Relaxed point defects in Ba2ErBiO6 (C2/m)

Each is one defect in a periodic cell, named by the atoms that it adds and removes. Nearby atoms may have rearranged, and its site needn't be the most stable one. Unless it was free, the lattice is the bulk crystal's, which may come from another functional.

Cd in place of one Er atom (Ba12Bi6CdEr5O36, charge +1), loosely relaxed in r2SCAN:
60
Lattice="10.4661 0 0.0008 5.2331 -9.0648 0.0004 -3.4364 0 -9.8983" pbc="T T T"
O 10.565 -8.069 -9.774
O 3.715 -8.92 -8.809
O 8.9 -5.842 -8.814
O 3.642 -3.017 -8.773
Ba 3.532 -6.092 -8.707
Ba 8.738 -3.017 -8.677
O 6.33 -7.641 -8.552
O 11.361 -7.561 -8.622
O 6.165 -4.592 -8.568
O 0.909 -1.554 -8.576
O 6.294 -1.643 -8.55
O 1.062 -4.601 -8.548
Ba 3.393 -0.134 -8.542
Bi 10.42 -5.994 -7.415
Bi 5.261 -3.069 -7.429
Bi 0.026 -0.02 -7.434
O 9.424 -7.513 -6.371
Ba 6.986 -0.06 -6.395
O 4.379 -7.587 -6.268
O 4.238 -4.54 -6.317
O 9.541 -4.519 -6.263
O 4.304 -1.573 -6.294
O -1.056 -1.454 -6.329
Ba 6.976 -6.04 -6.207
Ba 1.792 -3.051 -6.223
O 1.61 -6.255 -6.135
O 1.636 -0.141 -6.087
O 6.824 -3.08 -5.998
Er 3.508 -6.093 -4.981
Er 3.507 -0.011 -4.974
Er 8.742 -2.997 -4.932
O 10.692 -3.08 -3.981
O 5.481 -0.06 -3.998
O 5.414 -5.966 -3.911
Ba 5.203 -3.1 -3.762
Ba 0.113 -0.008 -3.758
O 8.01 -7.51 -3.655
Ba 10.44 -5.983 -3.732
O 2.728 -4.521 -3.685
O 8.014 -4.551 -3.573
O 2.779 -1.533 -3.586
O 13.366 -7.625 -3.435
O 8.153 -1.455 -3.394
Bi 6.916 -0.002 -2.567
Bi 6.99 -6.05 -2.51
Bi 1.748 -3.049 -2.543
O 6.009 -7.551 -1.467
O 0.603 -1.642 -1.543
O 11.255 -7.616 -1.402
O 11.257 -4.557 -1.413
O 6.036 -4.54 -1.367
Ba 3.529 -5.897 -1.304
Ba 8.661 -9.037 -1.215
Ba 8.735 -3.143 -1.188
O 6.199 -1.428 -1.239
O 8.587 -6.088 -1.117
O 3.336 -2.987 -1.139
Cd 0.14 -0.165 -0.11
Er 10.481 -6.074 -0.012
Er 5.223 -3.043 -0.01

Cd in place of one Er atom (Ba12Bi6CdEr5O36, charge +3, atomic moments summing to 1.7 μB), loosely relaxed in r2SCAN:
60
Lattice="10.4661 0 0.0008 5.2331 -9.0648 0.0004 -3.4364 0 -9.8983" pbc="T T T"
Er 7.029 -6.038 -9.892
O 3.556 -9.004 -8.785
O 8.93 -6.26 -8.777
Ba 3.617 -5.832 -8.693
O 0.868 -4.646 -8.677
O 3.569 -3.043 -8.674
Ba 8.692 -2.976 -8.711
O 0.825 -1.397 -8.696
O 5.993 -7.492 -8.567
O 6.258 -4.385 -8.645
Ba 3.446 -0.065 -8.615
O 6.084 -1.343 -8.511
O 2.494 -8.253 -8.395
Bi 10.406 -5.953 -7.353
Bi 5.257 -2.977 -7.414
Bi 5.335 -9.046 -7.34
O 9.823 -7.708 -6.419
O 1.707 -5.995 -6.283
O 4.455 -4.584 -6.307
O -0.843 -1.538 -6.328
O 4.289 -7.698 -6.17
O 9.398 -4.623 -6.211
Ba 1.802 -3.011 -6.166
O 4.242 -1.64 -6.173
O 6.988 -8.982 -6.149
Ba 6.936 -5.982 -6.141
O 6.905 -2.892 -6.121
Ba 6.993 -0.059 -5.978
Er 3.487 -6.056 -4.979
Er 8.766 -9.055 -4.936
Er 8.729 -2.98 -4.912
Ba 5.302 -9.026 -3.761
O 5.301 -6.111 -3.77
O 2.744 -4.416 -3.752
O 10.57 -3.147 -3.806
O 8.007 -7.385 -3.737
Ba 5.207 -3.04 -3.699
O 5.322 -0.159 -3.736
O 12.96 -7.491 -3.624
Ba 10.462 -6.013 -3.649
O 7.761 -4.444 -3.616
O 2.508 -1.423 -3.634
O 8.126 -1.343 -3.531
Bi 6.966 -6.035 -2.492
Bi 1.745 -3.04 -2.515
Bi 12.175 -9.045 -2.448
O 6.171 -7.644 -1.376
O 11.433 -4.64 -1.362
O 11.041 -7.675 -1.318
Ba 3.49 -5.926 -1.336
Ba 8.693 -3.096 -1.261
O 3.418 -2.944 -1.253
O 6.213 -1.56 -1.292
Ba 3.431 -0.013 -1.296
O 8.647 -5.946 -1.214
O 6.012 -4.631 -1.248
O 0.712 -1.767 -1.234
O 13.541 -8.547 -0.914
Cd 10.21 -0.115 -0.355
Er 5.2 -2.999 -0.028

Cd in place of one Er atom (Ba12Bi6CdEr5O36, charge +2, atomic moments summing to 0.9 μB), loosely relaxed in r2SCAN:
60
Lattice="10.4661 0 0.0008 5.2331 -9.0648 0.0004 -3.4364 0 -9.8983" pbc="T T T"
O 3.571 -8.984 -8.78
O 8.949 -6.298 -8.797
Ba 3.632 -5.828 -8.716
O 0.86 -4.649 -8.676
O 3.574 -3.056 -8.683
Ba 8.683 -2.96 -8.714
O 0.843 -1.387 -8.687
Ba 3.482 -0.071 -8.656
O 5.991 -7.485 -8.557
O 6.29 -4.385 -8.64
O 6.076 -1.366 -8.489
O 2.485 -8.249 -8.366
Bi 10.401 -5.958 -7.351
Bi 5.27 -2.973 -7.405
Bi 5.331 -9.044 -7.334
O 9.834 -7.723 -6.425
O 1.691 -5.97 -6.265
O 4.455 -4.602 -6.331
O -0.837 -1.549 -6.331
O 9.368 -4.63 -6.23
Ba 1.808 -3.015 -6.159
O 4.206 -1.664 -6.161
O 6.981 -8.97 -6.141
O 4.281 -7.714 -6.148
Ba 6.919 -5.972 -6.129
O 6.891 -2.913 -6.072
Ba 6.995 -0.085 -5.963
Er 3.49 -6.047 -4.982
Er 8.761 -9.058 -4.935
Er 8.725 -2.98 -4.903
O 5.309 -6.113 -3.777
O 2.775 -4.394 -3.755
O 10.583 -3.166 -3.819
O 5.324 -0.181 -3.757
Ba 5.28 -9.013 -3.72
O 8.036 -7.362 -3.749
Ba 5.228 -3.031 -3.697
O 12.941 -7.466 -3.639
Ba 10.464 -6.015 -3.635
O 7.763 -4.433 -3.604
O 2.488 -1.403 -3.622
O 8.104 -1.337 -3.549
Bi 6.979 -6.027 -2.484
Bi 1.747 -3.041 -2.514
Bi 12.16 -9.021 -2.438
O 10.968 -7.677 -1.355
O 6.196 -7.623 -1.395
O 11.465 -4.659 -1.367
Ba 8.655 -9.057 -1.303
Ba 3.49 -5.958 -1.342
O 5.976 -4.624 -1.259
O 6.201 -1.561 -1.29
O 8.634 -5.875 -1.187
Ba 8.684 -3.064 -1.244
O 3.41 -2.925 -1.244
O 0.695 -1.8 -1.23
O 13.596 -8.607 -1
Cd 10.253 -0.121 -0.332
Er 10.467 -6.055 -0.02
Er 5.196 -2.998 -0.029

Cd in place of one Er atom (Ba26Bi13CdEr12O78, charge -1), relaxed in r2SCAN:
130
Lattice="-8.6695 3.0216 -9.8987 -8.7479 9.0648 4.9484 7.0297 6.0432 -9.8975" pbc="T T T"
O -4.432 7.511 -16.209
Ba -1.653 9.064 -16.158
O -4.429 10.617 -16.211
Er -5.151 9.067 -14.849
O -3.213 9.065 -13.816
O -8.458 12.076 -13.804
Ba -3.42 6.042 -13.6
Ba -3.424 12.085 -13.602
Ba -8.686 15.169 -13.624
O -5.884 7.538 -13.458
O -0.652 7.579 -13.459
O -5.897 10.602 -13.462
O -0.653 10.555 -13.459
O -5.883 13.563 -13.47
Bi -6.905 6.054 -12.38
Bi -1.677 9.066 -12.38
Bi -6.916 12.093 -12.376
O -7.918 4.587 -11.316
O -7.924 7.544 -11.282
O 2.511 7.531 -11.296
O -2.694 7.583 -11.281
O -2.709 10.543 -11.286
O -7.933 10.614 -11.273
O -7.932 13.575 -11.285
O -7.923 16.647 -11.263
Ba -10.403 12.088 -11.152
Ba 0.067 6.043 -11.147
Ba -5.177 9.063 -11.144
Ba -5.169 15.108 -11.144
O -5.355 6.055 -10.946
O -0.138 9.072 -10.941
O -5.368 12.087 -10.947
O -10.608 15.081 -10.925
Er -3.437 6.043 -9.897
Er -8.67 9.064 -9.898
Er 1.801 9.06 -9.902
Er -3.435 12.085 -9.897
Er -8.674 15.108 -9.903
O -1.497 6.048 -8.858
O -6.739 9.074 -8.854
O 3.72 9.072 -8.853
O -11.968 12.087 -8.863
O -1.5 12.06 -8.873
O -6.74 15.1 -8.862
O -6.698 3.02 -8.839
Ba -6.969 5.981 -8.677
Ba 3.593 6.043 -8.66
Ba -12.168 9.063 -8.656
Ba -6.935 12.088 -8.653
Ba -1.699 9.069 -8.65
O -4.152 4.512 -8.506
O -9.417 4.588 -8.484
O 1.063 4.559 -8.518
O -9.417 7.546 -8.514
O 1.066 7.525 -8.517
O -4.164 7.591 -8.521
O -9.41 10.609 -8.519
O -4.176 10.551 -8.515
O 1.064 10.596 -8.516
O -9.406 13.569 -8.512
O -4.181 13.622 -8.532
Bi -5.183 3.024 -7.416
Bi 0.048 6.042 -7.426
Bi -10.431 6.054 -7.417
Bi -5.194 9.065 -7.424
Bi -10.435 12.087 -7.422
Bi 0.045 12.076 -7.431
Bi -5.204 15.106 -7.432
O -0.97 13.542 -6.364
O -6.206 4.508 -6.315
O -0.982 4.561 -6.336
O -11.451 7.534 -6.331
O -0.977 7.52 -6.329
O -6.211 7.579 -6.333
O -6.223 10.539 -6.327
O -11.453 10.605 -6.331
O -0.97 10.584 -6.334
O -11.45 13.571 -6.33
O -6.235 13.618 -6.342
Ba -3.453 6.042 -6.195
Ba -8.688 9.061 -6.198
Ba 1.781 9.067 -6.192
Ba -13.98 12.086 -6.187
Ba -3.418 12.149 -6.171
O -3.646 3.03 -5.986
O 1.581 6.043 -5.985
O -8.887 6.069 -5.976
O -14.107 9.058 -5.995
O -3.649 9.056 -5.994
O -8.89 12.082 -5.99
O -3.69 15.11 -6.009
Er -6.952 6.045 -4.951
Er -6.951 12.086 -4.951
Er -1.713 3.022 -4.945
Er -12.188 9.07 -4.946
Er -1.717 9.066 -4.95
O 0.221 3.049 -3.923
O -5.019 6.043 -3.901
O -10.249 9.058 -3.907
O -5.031 12.075 -3.902
Ba -5.218 3.022 -3.704
Ba 0.016 6.043 -3.696
Ba -5.21 9.067 -3.704
Ba -10.454 12.086 -3.702
O -2.464 1.482 -3.586
O -2.455 4.555 -3.563
O -2.453 7.516 -3.575
O -7.679 7.587 -3.561
O -7.693 10.546 -3.567
O -12.898 10.599 -3.553
O -2.464 10.585 -3.566
O -2.468 13.543 -3.532
Bi -3.472 6.037 -2.472
Bi -8.71 9.063 -2.468
Bi -3.482 12.076 -2.468
O -4.504 4.567 -1.378
O -4.491 7.528 -1.386
O -9.734 7.575 -1.389
O -9.735 10.551 -1.389
O -4.503 10.592 -1.389
Ba -1.701 2.96 -1.224
Ba -6.963 6.045 -1.246
Ba -6.966 12.088 -1.249
O -1.93 6.054 -1.044
O -7.174 9.065 -1.032
Cd 0 0 0
Er -5.236 9.062 0.001
Ba -8.734 9.065 1.31
O -5.958 7.513 1.363
O -5.954 10.619 1.362

Cd in place of one Er atom (Ba26Bi13CdEr12O78, atomic moments summing to 0.9 μB), loosely relaxed in r2SCAN:
130
Lattice="-8.6695 3.0216 -9.8987 -8.7479 9.0648 4.9484 7.0297 6.0432 -9.8975" pbc="T T T"
O -4.425 7.515 -16.214
O -4.422 10.61 -16.225
Ba -1.651 9.066 -16.135
Er -5.152 9.068 -14.849
O -3.221 9.069 -13.807
O -8.462 12.079 -13.798
Ba -3.416 6.047 -13.602
Ba -3.42 12.08 -13.601
Ba -8.675 15.154 -13.613
O -5.889 7.535 -13.466
O -0.657 7.58 -13.463
O -5.898 10.606 -13.47
O -0.659 10.553 -13.462
O -5.889 13.562 -13.475
Bi -6.903 6.055 -12.382
Bi -1.678 9.066 -12.375
Bi -6.914 12.09 -12.376
O -7.921 7.536 -11.281
O 2.514 7.532 -11.291
O -2.694 7.584 -11.277
O -2.696 10.547 -11.274
O -7.928 10.607 -11.276
O -7.928 13.572 -11.281
O -7.925 16.646 -11.267
Ba 0.061 6.045 -11.14
Ba -5.175 9.064 -11.144
Ba -10.399 12.086 -11.15
Ba -5.171 15.101 -11.146
O -5.364 12.084 -10.951
O -5.359 6.04 -10.948
O -0.135 9.071 -10.942
O -10.6 15.092 -10.937
Er -3.434 6.044 -9.901
Er -8.668 9.065 -9.901
Er 1.797 9.062 -9.901
Er -3.44 12.09 -9.898
Er -8.67 15.106 -9.899
O -6.689 3.026 -8.855
O 3.73 9.061 -8.859
O -11.971 12.085 -8.858
O -1.505 12.081 -8.853
O -6.745 15.104 -8.858
O -1.508 6.045 -8.848
O -6.742 9.071 -8.849
Ba -6.954 5.993 -8.673
Ba 3.567 6.043 -8.661
Ba -12.16 9.068 -8.661
Ba -6.933 12.083 -8.656
Ba -1.698 9.064 -8.647
O -4.16 4.509 -8.514
O -9.382 4.579 -8.49
O 1.057 4.561 -8.517
O -9.414 7.53 -8.52
O 1.061 7.526 -8.518
O -4.172 7.588 -8.524
O -9.415 10.603 -8.524
O -4.179 10.551 -8.519
O 1.067 10.601 -8.514
O -9.413 13.566 -8.521
O -4.186 13.625 -8.528
Bi -5.178 3.02 -7.415
Bi 0.043 6.046 -7.424
Bi -10.437 6.054 -7.419
Bi -5.194 9.065 -7.424
Bi -10.431 12.084 -7.424
Bi 0.05 12.075 -7.43
Bi -5.209 15.11 -7.433
O -1.006 13.551 -6.359
O -6.202 4.505 -6.32
O -0.975 4.563 -6.327
O -11.454 7.528 -6.334
O -0.972 7.527 -6.325
O -6.209 7.579 -6.329
O -6.215 10.542 -6.324
O -11.448 10.603 -6.331
O -0.974 10.599 -6.328
O -11.445 13.569 -6.331
O -6.227 13.621 -6.334
Ba -3.454 6.047 -6.193
Ba -8.689 9.066 -6.202
Ba 1.773 9.061 -6.187
Ba -13.955 12.087 -6.187
Ba -3.434 12.137 -6.175
O -3.643 3.026 -5.99
O -8.883 6.049 -5.996
O 1.584 6.045 -5.99
O -14.117 9.068 -5.989
O -3.645 9.059 -5.999
O -8.88 12.085 -6
O -3.699 15.104 -5.993
Er -6.948 6.04 -4.95
Er -1.718 3.024 -4.949
Er -12.185 9.068 -4.948
Er -1.719 9.065 -4.947
Er -6.954 12.086 -4.948
O 0.213 3.037 -3.911
O -5.024 6.045 -3.897
O -10.253 9.059 -3.907
O -5.029 12.09 -3.9
Ba -5.217 3.028 -3.702
Ba 0.011 6.044 -3.699
Ba -5.213 9.066 -3.704
Ba -10.449 12.085 -3.709
O -2.463 1.483 -3.581
O -2.459 4.557 -3.567
O -2.46 7.523 -3.573
O -7.692 7.583 -3.574
O -7.694 10.545 -3.572
O -12.902 10.597 -3.557
O -2.466 10.593 -3.568
O -2.436 13.548 -3.52
Bi -3.473 6.039 -2.472
Bi -8.71 9.064 -2.473
Bi -3.484 12.075 -2.466
O 0.718 1.56 -1.429
O -4.499 4.567 -1.373
O -4.49 7.524 -1.378
O -9.729 7.577 -1.386
O -9.73 10.55 -1.385
O -4.499 10.595 -1.382
Ba -1.713 2.976 -1.235
Ba -6.968 6.05 -1.248
Ba -6.971 12.083 -1.247
O -1.925 6.05 -1.05
O -7.167 9.061 -1.042
Cd 0 0 0
Er -5.236 9.062 0
Ba -8.737 9.064 1.287
O -5.965 7.52 1.377
O -5.963 10.615 1.366
